Relaxed structures from a DFT study of interstitial O at the metastable form of the coincidence interface of RuAl(110) with O-terminated α-quartz SiO2(0001)

They can include metastable forms and reference structures, such as a clean host or a free molecule. Learned potentials proposed many of the starting structures, and made any amorphous part.

A periodic cell (Al66O73Ru66Si30), relaxed in r2SCAN with the first 38 atoms held:
235
Lattice="0 8.4365 0 -14.9137 0 0 -0.3775 -0.368 24.6038" pbc="T T T"
Si -12.149 1.539 21.187
Si -7.109 1.477 21.15
Si -4.589 5.694 21.161
Si -9.642 5.775 21.164
Si -2.191 1.655 21.312
Si -14.53 5.957 21.252
O -5.841 2.028 22.003
O -3.254 6.054 22.018
O -13.243 0.809 22.143
O -10.845 1.827 22.109
O -10.687 4.999 22.146
O -5.65 5.104 22.238
O -13.221 6.101 22.187
O -8.434 6.204 22.179
O -8.008 0.705 22.294
O -0.905 1.721 22.322
O -3.345 1.263 22.426
O -0.666 5.483 22.448
Al -5.066 1.272 23.49
Al -14.29 1.354 23.508
Al -2.251 5.518 23.451
Ru -9.938 3.483 23.61
Ru -6.444 3.463 23.625
Al -11.145 5.762 23.739
Ru -9.379 7.643 23.668
Ru -12.75 7.711 23.694
Ru -3.587 7.673 23.72
Al -10.987 1.09 23.755
Al -8.199 1.656 23.828
Ru -0.695 3.489 23.822
Al -8.128 5.328 23.751
Al -14.022 5.457 23.793
Ru -6.732 7.784 23.785
Al -2.129 1.328 23.922
Ru -3.637 3.45 23.909
Al -5.231 5.747 23.873
Ru -0.716 7.587 23.914
Ru -12.616 3.34 23.998
Ru -6.235 1.718 1.112
Ru -12.244 1.819 1.059
Ru -3.239 5.91 1.117
Ru -9.239 5.96 1.142
Ru -9.255 1.73 1.187
Ru -0.241 1.704 1.207
Ru -3.331 1.761 1.195
Al -7.757 3.844 1.17
Ru -12.212 5.928 1.18
Ru -6.295 5.966 1.185
Ru -0.336 6.009 1.15
Al -10.735 8.053 1.157
Al -4.749 8.056 1.204
Al -1.738 3.821 1.299
Al -13.812 3.896 1.328
Al -10.629 3.876 1.315
Al -4.841 3.866 1.258
Al -13.65 8.064 1.264
Al -7.774 8.069 1.261
Al -1.852 8.105 1.282
Al -13.688 1.733 3.33
Al -10.751 1.746 3.3
Al -7.725 1.717 3.295
Al -4.796 1.745 3.321
Al -1.787 1.73 3.308
Ru -12.221 3.849 3.339
Ru -9.209 3.83 3.345
Ru -3.28 3.839 3.326
Ru -6.286 3.854 3.314
Al -10.712 5.946 3.3
Al -4.743 5.948 3.27
Al -13.723 5.961 3.305
Al -7.781 5.974 3.301
Al -1.79 5.957 3.3
Ru -12.202 8.061 3.305
Ru -9.263 8.075 3.306
Ru -6.246 8.058 3.315
Ru -3.29 8.066 3.318
Ru -0.286 8.064 3.326
Ru -0.3 3.841 3.377
Ru -12.216 1.725 5.436
Ru -9.239 1.749 5.438
Ru -6.248 1.749 5.449
Ru -3.275 1.737 5.429
Ru -0.296 1.739 5.432
Al -10.755 3.839 5.442
Al -4.753 3.847 5.406
Ru -9.244 5.933 5.433
Ru -0.309 5.948 5.416
Ru -12.218 5.951 5.414
Ru -6.246 5.951 5.383
Ru -3.254 5.957 5.412
Al -13.71 8.058 5.426
Al -10.732 8.059 5.418
Al -7.763 8.065 5.398
Al -4.74 8.068 5.41
Al -1.787 8.07 5.421
Al -13.681 3.841 5.459
Al -7.733 3.844 5.458
Al -1.805 3.837 5.464
Al -4.74 5.964 7.439
Al -13.711 1.733 7.525
Al -10.753 1.734 7.545
Al -7.717 1.726 7.536
Ru -3.307 3.831 7.549
Ru -0.273 3.849 7.524
Al -10.732 5.94 7.522
Al -13.738 5.953 7.476
Al -7.702 5.963 7.465
Ru -12.222 8.041 7.548
Ru -9.274 8.05 7.521
Ru -6.208 8.074 7.469
Ru -3.247 8.08 7.533
Ru -0.31 8.06 7.518
Al -4.749 1.739 7.598
Al -1.79 1.749 7.555
Ru -9.213 3.831 7.584
Ru -6.231 3.84 7.577
Ru -12.207 3.85 7.622
Al -1.788 5.949 7.588
Al -7.726 8.048 9.355
Al -1.752 3.907 9.499
Al -13.732 8.064 9.524
Ru -7.729 3.928 9.643
Ru -6.14 5.999 9.63
Al -1.761 7.993 9.632
Al -4.724 8.117 9.587
Ru -9.26 1.68 9.677
Ru -3.191 1.74 9.75
Ru -0.301 1.727 9.719
Al -13.77 3.784 9.68
Al -10.575 3.798 9.703
Al -4.822 3.793 9.714
Ru -12.302 5.895 9.717
Ru -3.388 5.94 9.675
Ru -9.171 5.965 9.706
Al -10.858 8.041 9.662
Ru -12.251 1.722 9.782
Ru -6.264 1.696 9.84
Ru -0.197 5.951 9.797
Ru -10.716 5.827 11.547
Ru -9.157 7.996 11.575
Ru -6.863 8.262 11.56
Al -7.845 2.478 11.696
Ru -12.07 3.703 11.688
Al -1.873 5.676 11.7
Al -13.934 1.248 11.844
Ru -10.758 1.724 11.78
O -2.822 1.485 11.898
Al -1.419 2.522 11.881
Al -7.093 5.641 11.89
Al -4.585 1.628 11.999
Al -13.499 6.348 12.103
O -2.221 4.069 12.634
O -7.419 4.142 12.774
O -14.373 8.081 12.768
O -5.062 0.171 12.881
O -13.547 4.695 12.932
O -10.306 0.239 13.09
O -14.829 2.4 13.095
O -9 2.387 13.103
O -4.688 3.009 13.064
O -12.012 6.703 13.113
O -1.711 6.726 13.064
O -6.723 6.705 13.286
Si -3.444 3.722 13.751
Si -0.727 7.715 13.815
Si -14.011 3.544 13.977
Si -8.389 3.592 13.983
Si -11.217 7.742 14.053
Si -5.907 7.881 14.053
O -1.554 0.509 14.457
O -9.464 4.655 14.534
O -4.002 5.049 14.472
O -6.939 0.501 14.714
O -12.257 0.259 14.833
O -12.802 2.818 14.804
O -2.689 2.825 14.87
O -14.923 4.331 15.049
O -14.893 6.989 15.054
O -10.221 7.057 15.13
O -7.486 3.064 15.209
O -4.964 7.334 15.236
Si -2.057 1.542 15.593
Si -12.253 1.595 15.733
Si -7.064 1.637 15.845
Si -9.577 5.723 15.759
Si -4.411 5.915 15.762
Si -14.575 5.67 15.896
O -10.758 1.871 16.3
O -13.013 5.74 16.301
O -8.103 5.956 16.373
O -0.779 1.979 16.479
O -3.153 0.94 16.619
O -5.654 1.835 16.594
O -3.069 6.172 16.616
O -5.562 5.233 16.692
O -8.227 1.179 16.857
O -10.548 5.177 16.936
O -13.22 1.321 16.994
O -0.539 5.603 17.236
Si -6.984 5.464 17.445
Si -4.47 1.235 17.506
Si -9.697 1.429 17.458
Si -12.019 5.463 17.544
Si -14.687 1.493 17.633
Si -2.059 5.66 17.75
O -10.111 0.027 18.148
O -4.916 -0.156 18.182
O -7.446 4.086 18.169
O -2.479 4.185 18.232
O -0.294 0.096 18.26
O -12.54 4.163 18.344
O -9.618 2.614 18.555
O -6.87 6.612 18.581
O -12.011 6.722 18.561
O -4.191 2.29 18.705
O -14.613 2.59 18.818
O -2.083 6.693 18.99
Si -8.518 3.558 19.273
Si -5.933 7.71 19.297
Si -11.058 7.815 19.283
Si -3.421 3.534 19.359
Si -13.568 3.634 19.47
Si -1.119 7.882 19.484
O -6.804 0.472 19.925
O -11.926 0.581 19.909
O -4.426 4.644 19.939
O -9.243 4.833 19.925
O -14.425 4.848 20.101
O -2.068 0.543 20.177
O -7.823 2.75 20.473
O -10.234 7.121 20.481
O -5.107 7.071 20.512
O -2.504 3.06 20.614
O -15.001 7.343 20.6
O -12.741 2.945 20.661

A periodic cell (Al66O73Ru66Si30), relaxed in r2SCAN with the first 38 atoms held:
235
Lattice="0 8.4365 0 -14.9137 0 0 -0.3775 -0.368 24.6038" pbc="T T T"
Si -12.149 1.539 21.187
Si -7.109 1.477 21.15
Si -4.589 5.694 21.161
Si -9.642 5.775 21.164
Si -2.191 1.655 21.312
Si -14.53 5.957 21.252
O -5.841 2.028 22.003
O -3.254 6.054 22.018
O -13.243 0.809 22.143
O -10.845 1.827 22.109
O -10.687 4.999 22.146
O -5.65 5.104 22.238
O -13.221 6.101 22.187
O -8.434 6.204 22.179
O -8.008 0.705 22.294
O -0.905 1.721 22.322
O -3.345 1.263 22.426
O -0.666 5.483 22.448
Al -5.066 1.272 23.49
Al -14.29 1.354 23.508
Al -2.251 5.518 23.451
Ru -9.938 3.483 23.61
Ru -6.444 3.463 23.625
Al -11.145 5.762 23.739
Ru -9.379 7.643 23.668
Ru -12.75 7.711 23.694
Ru -3.587 7.673 23.72
Al -10.987 1.09 23.755
Al -8.199 1.656 23.828
Ru -0.695 3.489 23.822
Al -8.128 5.328 23.751
Al -14.022 5.457 23.793
Ru -6.732 7.784 23.785
Al -2.129 1.328 23.922
Ru -3.637 3.45 23.909
Al -5.231 5.747 23.873
Ru -0.716 7.587 23.914
Ru -12.616 3.34 23.998
Ru -6.243 1.719 1.114
Ru -12.25 1.819 1.057
Ru -3.242 5.911 1.121
Ru -9.244 5.96 1.143
Ru -9.262 1.73 1.188
Ru -0.248 1.705 1.208
Ru -3.337 1.762 1.194
Al -7.764 3.845 1.171
Ru -12.22 5.927 1.182
Ru -6.298 5.967 1.187
Ru -0.348 6.009 1.15
Al -10.743 8.053 1.159
Al -4.757 8.057 1.208
Al -1.747 3.819 1.303
Al -13.823 3.896 1.331
Al -10.635 3.877 1.319
Al -4.844 3.867 1.261
Al -13.658 8.063 1.265
Al -7.779 8.069 1.264
Al -1.861 8.107 1.286
Al -13.698 1.731 3.325
Al -10.77 1.746 3.302
Al -7.737 1.716 3.297
Al -4.813 1.745 3.317
Al -1.801 1.728 3.311
Ru -9.219 3.828 3.35
Ru -3.292 3.836 3.335
Ru -12.241 3.85 3.338
Ru -6.3 3.857 3.316
Al -10.724 5.944 3.3
Al -4.75 5.946 3.274
Al -13.746 5.96 3.306
Al -7.792 5.975 3.305
Al -1.81 5.959 3.318
Ru -12.218 8.057 3.307
Ru -9.277 8.075 3.308
Ru -6.257 8.057 3.322
Ru -3.305 8.069 3.325
Ru -0.3 8.065 3.328
Ru -0.317 3.839 3.385
Ru -12.246 1.722 5.441
Ru -3.304 1.741 5.429
Ru -0.305 1.734 5.428
Ru -9.26 1.754 5.435
Al -10.789 3.838 5.429
Al -4.78 3.848 5.422
Ru -9.265 5.93 5.436
Ru -3.283 5.949 5.43
Ru -0.33 5.946 5.428
Ru -12.242 5.952 5.41
Ru -6.256 5.951 5.388
Al -13.735 8.054 5.434
Al -10.754 8.06 5.419
Al -7.782 8.065 5.402
Al -4.756 8.068 5.422
Al -1.806 8.067 5.427
Ru -6.266 1.749 5.451
Al -13.711 3.841 5.471
Al -7.736 3.846 5.467
Al -1.823 3.839 5.484
Al -10.792 1.724 7.538
Al -7.742 1.725 7.522
Al -1.816 1.747 7.486
Al -13.764 5.945 7.473
Al -10.769 5.941 7.512
Al -7.713 5.964 7.452
Al -4.764 5.973 7.485
Ru -0.336 8.049 7.543
Ru -9.305 8.051 7.523
Ru -6.238 8.071 7.478
Al -13.749 1.724 7.556
Al -4.757 1.727 7.601
Ru -12.236 3.843 7.622
Ru -9.259 3.825 7.558
Ru -6.242 3.84 7.633
Ru -3.349 3.841 7.587
Ru -0.299 3.836 7.56
Al -1.813 5.944 7.606
Ru -12.256 8.039 7.554
Ru -3.257 8.054 7.554
Al -7.754 8.086 9.365
Al -1.811 3.962 9.504
Al -13.771 8.077 9.538
Ru -7.854 3.936 9.601
Ru -6.217 6.048 9.636
Al -4.738 8.174 9.57
Ru -9.305 1.686 9.666
Al -13.799 3.747 9.703
Al -10.628 3.812 9.693
Ru -12.339 5.892 9.704
Ru -9.177 5.98 9.675
Al -1.791 7.949 9.669
Al -10.896 8.041 9.668
Ru -12.279 1.713 9.801
Ru -6.301 1.714 9.808
Ru -0.431 1.713 9.77
Ru -3.127 1.751 9.813
Al -4.792 3.719 9.778
Ru -0.205 5.927 9.833
Ru -3.412 6.009 9.765
O -4.924 4.994 11.105
Ru -10.733 5.889 11.503
Al -7.799 2.442 11.636
Ru -9.15 8.012 11.566
Ru -6.837 8.133 11.573
Ru -12.069 3.709 11.694
Al -1.809 5.727 11.735
Al -13.89 1.284 11.844
Al -4.644 1.616 11.802
Ru -10.739 1.763 11.794
Al -1.338 2.677 11.832
Al -6.413 5.448 12.022
Al -13.492 6.37 12.089
O -2.178 4.09 12.687
O -4.931 0.14 12.767
O -7.215 4.074 12.754
O -14.373 8.127 12.783
O -8.931 2.438 13.049
O -13.495 4.744 12.963
O -10.262 0.287 13.106
O -14.805 2.472 13.073
O -4.428 2.753 13.106
O -11.997 6.765 13.079
O -1.711 6.753 13.123
O -6.493 6.649 13.3
Si -3.371 3.697 13.805
Si -0.72 7.773 13.83
Si -8.272 3.61 13.933
Si -13.98 3.592 13.991
Si -11.191 7.777 14.036
Si -5.729 7.908 14.003
O -1.584 0.605 14.379
O -4.108 4.997 14.413
O -9.329 4.704 14.461
O -6.797 0.51 14.64
O -12.236 0.282 14.826
O -12.806 2.838 14.844
O -2.593 2.946 15.006
O -14.908 4.4 15.037
O -14.925 7.081 15.115
O -10.201 7.061 15.1
O -7.419 3.054 15.183
O -4.789 7.381 15.199
Si -2 1.582 15.611
Si -12.215 1.608 15.739
Si -9.538 5.729 15.712
Si -4.369 5.913 15.725
Si -6.996 1.619 15.799
Si -14.556 5.73 15.899
O -10.704 1.875 16.265
O -12.987 5.79 16.271
O -0.669 1.933 16.445
O -8.089 5.98 16.377
O -2.989 6.072 16.533
O -3.087 0.96 16.637
O -5.603 1.821 16.58
O -5.542 5.304 16.669
O -8.183 1.136 16.773
O -10.534 5.146 16.853
O -13.134 1.312 17.034
O -0.483 5.61 17.261
Si -9.634 1.431 17.415
Si -6.961 5.504 17.442
Si -4.421 1.242 17.508
Si -11.982 5.477 17.501
Si -14.614 1.481 17.643
Si -2.016 5.649 17.737
O -4.866 -0.147 18.19
O -10.057 0.058 18.154
O -7.388 4.125 18.183
O -15.157 0.1 18.279
O -12.519 4.193 18.321
O -2.427 4.19 18.264
O -9.536 2.634 18.486
O -11.941 6.738 18.512
O -6.851 6.655 18.568
O -4.167 2.311 18.696
O -14.581 2.608 18.799
O -2.094 6.733 18.931
Si -8.479 3.578 19.263
Si -5.904 7.732 19.297
Si -11.021 7.834 19.271
Si -3.4 3.548 19.369
Si -13.538 3.654 19.454
Si -1.116 7.893 19.472
O -6.782 0.491 19.915
O -11.911 0.577 19.909
O -4.417 4.657 19.928
O -9.237 4.834 19.919
O -14.404 4.856 20.094
O -2.063 0.561 20.157
O -7.816 2.754 20.469
O -10.217 7.125 20.475
O -5.101 7.076 20.517
O -12.719 2.948 20.64
O -2.505 3.069 20.634
O -15.027 7.334 20.602

A periodic cell (Al66O73Ru66Si30), relaxed in r2SCAN with the first 38 atoms held:
235
Lattice="0 8.4365 0 -14.9137 0 0 -0.3775 -0.368 24.6038" pbc="T T T"
Si -12.149 1.539 21.187
Si -7.109 1.477 21.15
Si -4.589 5.694 21.161
Si -9.642 5.775 21.164
Si -2.191 1.655 21.312
Si -14.53 5.957 21.252
O -5.841 2.028 22.003
O -3.254 6.054 22.018
O -13.243 0.809 22.143
O -10.845 1.827 22.109
O -10.687 4.999 22.146
O -5.65 5.104 22.238
O -13.221 6.101 22.187
O -8.434 6.204 22.179
O -8.008 0.705 22.294
O -0.905 1.721 22.322
O -3.345 1.263 22.426
O -0.666 5.483 22.448
Al -5.066 1.272 23.49
Al -14.29 1.354 23.508
Al -2.251 5.518 23.451
Ru -9.938 3.483 23.61
Ru -6.444 3.463 23.625
Al -11.145 5.762 23.739
Ru -9.379 7.643 23.668
Ru -12.75 7.711 23.694
Ru -3.587 7.673 23.72
Al -10.987 1.09 23.755
Al -8.199 1.656 23.828
Ru -0.695 3.489 23.822
Al -8.128 5.328 23.751
Al -14.022 5.457 23.793
Ru -6.732 7.784 23.785
Al -2.129 1.328 23.922
Ru -3.637 3.45 23.909
Al -5.231 5.747 23.873
Ru -0.716 7.587 23.914
Ru -12.616 3.34 23.998
Ru -6.243 1.722 1.109
Ru -12.25 1.823 1.058
Ru -3.241 5.917 1.117
Ru -9.247 5.966 1.14
Ru -0.344 6.016 1.15
Ru -9.264 1.735 1.186
Ru -0.248 1.71 1.207
Ru -3.338 1.765 1.191
Al -7.768 3.849 1.163
Ru -12.22 5.935 1.181
Ru -6.301 5.973 1.181
Al -10.745 8.058 1.159
Al -4.755 8.061 1.203
Al -1.745 3.826 1.295
Al -13.818 3.902 1.327
Al -10.64 3.884 1.315
Al -4.847 3.873 1.254
Al -13.658 8.071 1.265
Al -7.784 8.075 1.26
Al -1.857 8.112 1.283
Al -13.693 1.744 3.322
Al -7.741 1.727 3.289
Al -1.801 1.741 3.305
Al -10.774 1.757 3.301
Al -4.814 1.756 3.312
Ru -9.224 3.84 3.338
Ru -3.291 3.848 3.318
Ru -12.238 3.861 3.338
Ru -6.304 3.866 3.301
Al -13.739 5.971 3.306
Al -10.73 5.956 3.303
Al -7.801 5.985 3.292
Al -4.753 5.958 3.262
Al -1.801 5.969 3.308
Ru -12.22 8.07 3.307
Ru -9.282 8.086 3.304
Ru -6.261 8.066 3.311
Ru -3.3 8.079 3.318
Ru -0.299 8.079 3.332
Ru -0.314 3.851 3.372
Ru -12.251 1.739 5.449
Ru -9.266 1.763 5.425
Ru -6.273 1.761 5.434
Ru -3.298 1.754 5.418
Ru -0.299 1.75 5.426
Al -10.775 3.853 5.429
Al -7.752 3.858 5.444
Al -4.785 3.862 5.382
Ru -9.266 5.95 5.429
Ru -12.246 5.967 5.421
Ru -6.27 5.968 5.365
Ru -3.279 5.973 5.405
Ru -0.319 5.966 5.421
Al -13.737 8.069 5.445
Al -10.762 8.074 5.419
Al -7.787 8.081 5.394
Al -4.76 8.085 5.406
Al -1.802 8.083 5.431
Al -13.712 3.86 5.461
Al -1.817 3.858 5.453
Al -4.775 5.988 7.419
Al -7.75 1.744 7.51
Al -10.778 1.752 7.543
Al -1.802 1.769 7.485
Ru -3.353 3.862 7.512
Ru -0.311 3.871 7.53
Al -13.758 5.976 7.514
Al -10.767 5.961 7.516
Al -7.717 5.983 7.451
Ru -9.308 8.067 7.515
Ru -6.234 8.092 7.463
Ru -3.28 8.094 7.538
Al -13.772 1.749 7.579
Al -4.774 1.754 7.576
Ru -12.231 3.856 7.594
Ru -9.23 3.854 7.561
Ru -6.259 3.857 7.563
Al -1.827 5.979 7.576
Ru -12.259 8.072 7.563
Ru -0.347 8.073 7.559
Al -7.758 8.083 9.341
Al -1.89 3.965 9.461
Al -13.774 8.087 9.545
Al -13.73 3.794 9.612
Al -10.597 3.826 9.644
Ru -7.759 3.973 9.639
Ru -6.136 6.028 9.627
Al -4.738 8.165 9.588
Ru -9.285 1.706 9.666
Ru -3.194 1.762 9.713
Al -4.845 3.799 9.693
Ru -12.316 5.917 9.744
Ru -9.189 5.999 9.686
Ru -3.441 5.967 9.71
Ru -0.278 5.96 9.703
Al -1.827 8.009 9.673
Al -10.888 8.065 9.674
Ru -12.281 1.737 9.834
Ru -6.309 1.723 9.776
Ru -0.484 1.857 9.843
Ru -6.851 8.209 11.528
Ru -10.663 5.861 11.55
Ru -9.162 8.033 11.577
Al -7.794 2.503 11.661
Ru -11.966 3.747 11.709
Al -4.673 1.585 11.778
Ru -10.7 1.756 11.781
Al -2.021 5.832 11.815
Al -14.021 1.212 11.85
Al -0.749 3.427 11.888
O -0.22 5.282 11.869
Al -7.063 5.609 11.881
Al -13.505 6.173 12.159
O -4.988 0.113 12.741
O -2.218 4.172 12.734
O -14.48 8.083 12.733
O -7.286 4.122 12.817
O -12.026 6.849 12.994
O -10.271 0.306 13.127
O -8.918 2.398 13.079
O -14.569 2.553 13.124
O -4.392 2.715 13.052
O -2.009 7.01 13.071
O -13.053 4.673 13.22
O -6.694 6.71 13.251
Si -3.378 3.665 13.803
Si -0.835 7.801 13.788
Si -8.308 3.578 13.988
Si -11.213 7.772 14.021
Si -5.822 7.884 13.967
Si -13.744 3.56 14.154
O -1.501 0.685 14.44
O -4.169 4.93 14.423
O -9.402 4.636 14.513
O -6.819 0.535 14.643
O -12.261 0.229 14.865
O -2.6 2.967 15.041
O -15.032 6.976 14.99
O -12.664 2.792 15.056
O -14.806 4.352 15.064
O -10.231 7.022 15.069
O -4.882 7.324 15.146
O -7.456 3.04 15.244
Si -1.964 1.631 15.659
Si -9.588 5.703 15.726
Si -4.434 5.877 15.699
Si -6.97 1.612 15.83
Si -12.16 1.487 15.864
Si -14.591 5.732 15.888
O -10.636 1.711 16.339
O -13.041 5.891 16.313
O -8.143 5.965 16.394
O -0.635 1.988 16.503
O -3.066 6.081 16.528
O -5.549 1.833 16.551
O -3.041 0.971 16.68
O -5.593 5.283 16.67
O -8.091 1.097 16.87
O -10.596 5.151 16.869
O -13.117 1.204 17.131
O -0.553 5.619 17.224
Si -6.998 5.498 17.447
Si -4.403 1.238 17.513
Si -9.554 1.352 17.494
Si -12.035 5.5 17.519
Si -14.611 1.45 17.69
Si -2.08 5.649 17.716
O -4.882 -0.151 18.172
O -9.975 -0.017 18.236
O -7.408 4.119 18.195
O -2.466 4.18 18.24
O -0.298 0.069 18.268
O -12.583 4.196 18.3
O -9.526 2.591 18.528
O -11.955 6.734 18.559
O -6.874 6.656 18.568
O -4.183 2.291 18.725
O -14.571 2.55 18.87
O -2.138 6.711 18.936
Si -8.487 3.573 19.281
Si -5.914 7.729 19.287
Si -11.02 7.82 19.308
Si -3.41 3.538 19.37
Si -13.548 3.642 19.473
Si -1.155 7.868 19.474
O -6.784 0.495 19.913
O -11.905 0.59 19.903
O -4.42 4.647 19.939
O -9.254 4.839 19.912
O -14.417 4.843 20.106
O -2.083 0.543 20.172
O -7.814 2.769 20.496
O -10.248 7.13 20.535
O -5.106 7.07 20.505
O -12.692 2.964 20.65
O -2.492 3.067 20.623
O -15.043 7.322 20.591

A periodic cell (Al66O73Ru66Si30), relaxed in r2SCAN with the first 38 atoms held:
235
Lattice="0 8.4365 0 -14.9137 0 0 -0.3775 -0.368 24.6038" pbc="T T T"
Si -12.149 1.539 21.187
Si -7.109 1.477 21.15
Si -4.589 5.694 21.161
Si -9.642 5.775 21.164
Si -2.191 1.655 21.312
Si -14.53 5.957 21.252
O -5.841 2.028 22.003
O -3.254 6.054 22.018
O -13.243 0.809 22.143
O -10.845 1.827 22.109
O -10.687 4.999 22.146
O -5.65 5.104 22.238
O -13.221 6.101 22.187
O -8.434 6.204 22.179
O -8.008 0.705 22.294
O -0.905 1.721 22.322
O -3.345 1.263 22.426
O -0.666 5.483 22.448
Al -5.066 1.272 23.49
Al -14.29 1.354 23.508
Al -2.251 5.518 23.451
Ru -9.938 3.483 23.61
Ru -6.444 3.463 23.625
Al -11.145 5.762 23.739
Ru -9.379 7.643 23.668
Ru -12.75 7.711 23.694
Ru -3.587 7.673 23.72
Al -10.987 1.09 23.755
Al -8.199 1.656 23.828
Ru -0.695 3.489 23.822
Al -8.128 5.328 23.751
Al -14.022 5.457 23.793
Ru -6.732 7.784 23.785
Al -2.129 1.328 23.922
Ru -3.637 3.45 23.909
Al -5.231 5.747 23.873
Ru -0.716 7.587 23.914
Ru -12.616 3.34 23.998
Ru -6.253 1.713 1.109
Ru -12.262 1.817 1.058
Ru -3.248 5.907 1.119
Ru -9.257 5.959 1.141
Ru -9.273 1.728 1.186
Ru -0.254 1.702 1.21
Ru -3.343 1.756 1.191
Al -7.779 3.844 1.165
Ru -12.232 5.928 1.182
Ru -6.308 5.964 1.182
Ru -0.358 6.006 1.152
Al -10.758 8.053 1.16
Al -4.764 8.053 1.205
Al -1.751 3.815 1.297
Al -13.831 3.894 1.33
Al -10.654 3.876 1.315
Al -4.855 3.863 1.254
Al -13.67 8.061 1.265
Al -7.794 8.065 1.26
Al -1.867 8.104 1.283
Al -13.719 1.727 3.335
Al -10.799 1.741 3.3
Al -7.761 1.713 3.291
Al -4.834 1.737 3.306
Al -1.809 1.721 3.309
Ru -12.265 3.845 3.343
Ru -9.252 3.825 3.338
Ru -6.321 3.849 3.297
Ru -3.303 3.826 3.318
Al -10.758 5.943 3.297
Al -4.766 5.938 3.267
Al -13.765 5.955 3.313
Al -7.814 5.967 3.299
Al -1.829 5.951 3.325
Ru -6.281 8.048 3.312
Ru -12.245 8.054 3.311
Ru -9.303 8.072 3.302
Ru -3.319 8.062 3.319
Ru -0.32 8.055 3.333
Ru -0.332 3.836 3.383
Ru -9.304 1.743 5.426
Ru -6.298 1.735 5.429
Ru -3.324 1.72 5.412
Ru -0.329 1.723 5.44
Al -10.825 3.833 5.434
Al -7.793 3.836 5.418
Al -4.79 3.832 5.37
Ru -12.285 5.946 5.426
Ru -9.313 5.929 5.416
Ru -6.28 5.938 5.38
Ru -3.319 5.943 5.431
Ru -0.358 5.937 5.444
Al -10.797 8.054 5.42
Al -7.823 8.056 5.39
Al -4.786 8.053 5.406
Al -1.831 8.051 5.432
Ru -12.279 1.718 5.457
Al -13.746 3.832 5.483
Al -1.841 3.828 5.466
Al -13.768 8.047 5.452
Al -7.777 5.962 7.396
Al -7.806 1.706 7.5
Al -1.852 1.727 7.482
Ru -6.293 3.797 7.498
Ru -3.373 3.84 7.526
Al -13.816 5.938 7.517
Al -10.825 5.935 7.519
Al -4.835 5.952 7.526
Ru -9.356 8.042 7.518
Ru -3.319 8.022 7.542
Ru -6.279 8.064 7.452
Al -13.789 1.716 7.59
Al -10.821 1.727 7.556
Al -4.776 1.705 7.567
Ru -12.282 3.838 7.638
Ru -9.293 3.83 7.551
Ru -0.346 3.82 7.573
Al -1.854 5.929 7.621
Ru -12.298 8.04 7.573
Ru -0.387 8.042 7.567
Al -7.8 8.118 9.347
Al -1.879 3.934 9.517
Ru -7.771 3.962 9.524
Al -4.882 3.747 9.585
Ru -9.243 6.012 9.639
Al -13.819 8.068 9.559
Al -4.81 8.095 9.557
Ru -9.332 1.699 9.684
Ru -3.195 1.724 9.737
Al -13.844 3.743 9.711
Al -10.639 3.834 9.675
Ru -6.423 5.968 9.662
Al -1.89 7.917 9.676
Al -10.94 8.048 9.695
Ru -12.297 1.728 9.837
Ru -6.321 1.698 9.75
Ru -0.496 1.694 9.819
Ru -12.443 5.912 9.764
Ru -3.552 5.905 9.768
Ru -0.335 5.901 9.837
Ru -10.694 5.91 11.494
Ru -6.81 8.038 11.543
Al -7.648 2.619 11.584
Ru -9.124 8.032 11.556
Al -4.688 1.62 11.735
Ru -12.03 3.757 11.699
Al -13.841 1.242 11.845
Ru -10.678 1.841 11.82
Al -1.15 2.773 11.882
O -4.043 5.585 11.913
Al -2.249 5.657 11.898
Al -5.818 5.431 12.059
Al -13.347 6.418 12.178
O -4.964 0.177 12.742
O -6.931 4.102 12.728
O -2.085 4.005 12.82
O -14.292 8.063 12.793
O -8.791 2.579 12.963
O -4.395 2.757 13.023
O -13.455 4.791 13.018
O -10.154 0.365 13.135
O -14.659 2.461 13.105
O -1.645 6.717 13.113
O -11.853 6.777 13.141
O -6.428 6.633 13.253
Si -3.356 3.61 13.849
Si -0.662 7.715 13.832
Si -8.057 3.699 13.879
Si -13.881 3.603 14.034
Si -5.692 7.884 13.991
Si -11.059 7.829 14.065
O -1.51 0.552 14.384
O -9.121 4.792 14.416
O -4.101 4.864 14.54
O -6.77 0.462 14.657
O -12.152 0.301 14.833
O -12.687 2.871 14.869
O -2.634 2.81 15.047
O -14.847 4.347 15.092
O -14.865 7.031 15.116
O -10.069 7.118 15.13
O -7.298 3.052 15.15
O -4.716 7.339 15.154
Si -1.948 1.491 15.636
Si -9.421 5.755 15.695
Si -12.128 1.621 15.756
Si -6.915 1.614 15.783
Si -4.313 5.895 15.762
Si -14.498 5.696 15.925
O -10.616 1.866 16.274
O -12.926 5.763 16.271
O -0.609 1.892 16.432
O -8.004 6.001 16.419
O -5.494 1.786 16.524
O -2.91 6.088 16.524
O -2.994 0.859 16.702
O -8.089 1.183 16.799
O -10.46 5.136 16.788
O -5.465 5.348 16.764
O -13.063 1.322 17.038
O -0.422 5.606 17.291
Si -9.549 1.448 17.431
Si -4.356 1.211 17.51
Si -11.89 5.478 17.479
Si -6.903 5.515 17.498
Si -14.547 1.489 17.641
Si -1.962 5.66 17.746
O -4.852 -0.153 18.204
O -9.96 0.09 18.2
O -7.331 4.127 18.218
O -15.081 0.123 18.315
O -2.398 4.211 18.28
O -12.423 4.223 18.351
O -9.499 2.667 18.484
O -11.846 6.768 18.451
O -6.844 6.655 18.634
O -4.126 2.314 18.674
O -14.526 2.658 18.752
O -2.051 6.757 18.925
Si -8.449 3.596 19.277
Si -5.886 7.744 19.321
Si -10.972 7.858 19.268
Si -3.385 3.557 19.366
Si -13.488 3.684 19.443
Si -1.08 7.915 19.477
O -6.769 0.512 19.91
O -11.894 0.585 19.901
O -4.413 4.662 19.922
O -9.222 4.853 19.912
O -2.047 0.578 20.145
O -14.373 4.877 20.078
O -7.82 2.764 20.495
O -10.219 7.131 20.493
O -5.083 7.095 20.543
O -12.716 2.951 20.645
O -2.508 3.074 20.642
O -15.023 7.346 20.627
